Relaxed surfaces of Sc2CoAgSn2 (P3m1)

Miller indices refer to the conventional cell with roughly a = 4.5 Å, c = 6.8 Å. A slab's termination, or an adsorbate's site, needn't be the most stable one. Unless it was free, the lattice is the bulk crystal's, which may come from another functional.

A (10-12) slab (10 Ag, 10 Co, 20 Sc and 20 Sn atoms), relaxed in r2SCAN+rVV10 with the first 16 atoms held:
60
Lattice="8.9492 0 0 0.0093 10.333 0 0 0 26.3599" pbc="T T F"
Sn 0.01 3.69 11.214
Sn 4.485 3.69 11.214
Co 0.027 1.438 12.581
Co 4.502 1.438 12.581
Sn 2.252 7.062 13.084
Sn 6.726 7.062 13.084
Sc 2.252 3.749 13.236
Sc 6.727 3.749 13.236
Ag 0.017 5.57 13.349
Ag 4.492 5.57 13.349
Sc 0.009 9.032 13.358
Sc 4.484 9.032 13.358
Sn 2.248 0.786 13.779
Sn 6.723 0.786 13.779
Co 2.274 8.866 15.146
Co 6.749 8.866 15.146
Sn 2.244 2.634 7.787
Sn 6.718 2.634 7.787
Sc 2.255 9.734 8.181
Sc 6.73 9.734 8.181
Ag 0.006 1.283 8.312
Ag 4.481 1.283 8.312
Sc 4.477 4.496 8.301
Sc 8.951 4.496 8.301
Sn 2.249 6.699 8.486
Sn 6.724 6.699 8.486
Co 0.02 8.083 8.587
Co 4.494 8.083 8.587
Co 2.259 4.462 9.96
Co 6.734 4.462 9.96
Sn 0.022 9.983 10.459
Sn 4.497 9.983 10.459
Sc 0.018 6.585 10.748
Sc 4.493 6.585 10.748
Sc 2.246 1.669 10.797
Sc 6.721 1.669 10.797
Ag 2.261 8.456 10.753
Ag 6.735 8.456 10.753
Sn 0.016 4.119 15.626
Sn 4.491 4.119 15.626
Sc 0.013 0.813 15.741
Sc 4.488 0.813 15.741
Sc 2.257 6.138 15.857
Sc 6.731 6.138 15.857
Ag 2.253 2.599 16.009
Ag 6.728 2.599 16.009
Sn 0.031 8.181 16.302
Sn 4.505 8.181 16.302
Co 0.016 5.898 17.645
Co 4.49 5.898 17.645
Sc 2.269 8.354 18.154
Sc 6.744 8.354 18.154
Sc 0.022 3.256 18.422
Sc 4.496 3.256 18.422
Ag 0.031 10.163 18.381
Ag 4.506 10.163 18.381
Sn 2.259 1.295 18.487
Sn 6.733 1.295 18.487
Sn 2.256 5.347 18.776
Sn 6.73 5.347 18.776

A (0001) slab (4 Ag, 4 Co, 8 Sc and 8 Sn atoms), relaxed in r2SCAN+rVV10 with the first 10 atoms held:
24
Lattice="4.4743 0 0 0 7.7504 0 0 0 27.2915" pbc="T T F"
Co 0 2.615 10.979
Co 2.237 6.49 10.979
Sn 2.237 1.303 11.446
Sn 0 5.179 11.446
Sc 0 0.017 13
Sc 2.237 3.892 13
Ag 2.237 1.312 14.291
Ag 0 5.187 14.291
Sn 0 2.6 15.08
Sn 2.237 6.475 15.08
Ag 2.237 1.297 7.79
Ag 0 5.172 7.79
Sn 0 2.591 8.264
Sn 2.237 6.466 8.264
Sc 2.237 3.874 9.735
Sc 0 7.75 9.735
Sc 0 0.016 16.534
Sc 2.237 3.891 16.534
Co 0 2.593 17.882
Co 2.237 6.468 17.882
Sn 2.237 1.306 18.301
Sn 0 5.181 18.301
Sc 0 0.017 19.501
Sc 2.237 3.892 19.501

A (01-12) slab (10 Ag, 10 Co, 20 Sc and 20 Sn atoms), relaxed in r2SCAN+rVV10 with the first 16 atoms held:
60
Lattice="8.9492 0 0 0.0106 10.3416 0 0 0 26.6" pbc="T T F"
Ag 2.245 7.829 11.46
Ag 6.72 7.829 11.46
Sn 2.243 10.286 12.577
Sn 6.717 10.286 12.577
Co 0.017 4.673 13.093
Co 4.492 4.673 13.093
Sc 2.227 2.879 13.151
Sc 6.702 2.879 13.151
Sc 4.48 7.942 13.282
Sc 8.955 7.942 13.282
Sn 2.238 5.943 13.591
Sn 6.713 5.943 13.591
Ag 4.472 0.393 14.023
Ag 8.947 0.393 14.023
Sn 4.47 2.851 15.14
Sn 8.944 2.851 15.14
Sn 6.695 3.773 7.848
Sn 2.22 3.76 7.855
Sc 2.241 7.296 8.195
Sc 6.716 7.292 8.194
Sc 4.468 1.933 8.26
Sc 8.929 1.932 8.26
Co 0.014 9.095 8.294
Co 4.486 9.095 8.294
Sn 2.245 10.287 8.426
Sn 6.719 10.281 8.425
Ag 4.457 4.965 8.686
Ag 8.936 4.965 8.686
Sn 0.007 7.237 10.088
Sn 4.482 7.237 10.088
Co 2.261 1.83 10.329
Co 6.736 1.832 10.325
Sc 4.477 10.273 10.631
Sc 8.953 10.273 10.631
Sc 2.243 5.007 10.77
Sc 6.717 5.006 10.769
Sn 0.008 3.013 11.052
Sn 4.483 3.013 11.052
Sc 4.471 5.775 15.678
Sc 8.946 5.775 15.678
Co 2.244 7.575 15.653
Co 6.718 7.576 15.653
Sc 2.231 0.514 15.84
Sc 6.706 0.514 15.84
Sn 4.478 8.789 16.144
Sn 8.953 8.789 16.144
Ag 2.235 3.362 16.569
Ag 6.709 3.362 16.569
Sn 2.238 5.769 17.847
Sn 6.713 5.769 17.847
Co 4.474 0.319 17.932
Co 8.948 0.319 17.932
Sc 2.24 8.832 18.192
Sc 6.714 8.832 18.192
Sc 4.475 3.496 18.363
Sc 8.95 3.496 18.363
Sn 2.237 1.481 18.748
Sn 6.711 1.482 18.748
Ag 4.476 7.053 18.655
Ag 8.951 7.053 18.655

A (10-13) slab (6 Ag, 6 Co, 12 Sc and 12 Sn atoms, net moment 0.2 μB), relaxed in r2SCAN+rVV10 with the first 16 atoms held:
36
Lattice="4.4743 0 0 -2.2371 13.499 0 0 0 26.2268" pbc="T T F"
Sn 2.237 1.902 10.894
Ag 0 3.412 10.921
Sc 2.237 5.182 11.378
Sn 2.237 8.202 11.406
Sc 0 10.186 12.208
Co 0 7.308 12.473
Ag 2.237 0.071 12.885
Sn 2.237 12.06 12.858
Sc 0 1.841 13.342
Sn 0 4.861 13.37
Sc 2.237 6.846 14.172
Co 2.237 3.967 14.437
Sn 0 8.719 14.822
Ag 2.237 10.23 14.849
Sn 2.237 1.521 15.334
Sc 0 12 15.306
Sn 0 1.505 7.726
Sc 2.237 12.128 7.761
Sc 2.237 3.383 8.354
Co 2.237 0.354 8.515
Sn 0 5.283 8.809
Ag 2.237 6.747 8.992
Sn 0 11.433 9.407
Sc 0 8.505 9.581
Sc 2.237 13.463 10.373
Co 2.237 10.651 10.454
Sc 0 3.531 16.176
Co 0 0.422 16.371
Ag 0 6.817 16.752
Sn 2.237 5.377 16.88
Co 0 10.135 17.109
Sc 2.237 8.513 17.182
Sn 2.237 11.505 17.439
Sc 2.237 0.003 18.013
Ag 2.237 3.096 18.314
Sn 0 1.72 18.804
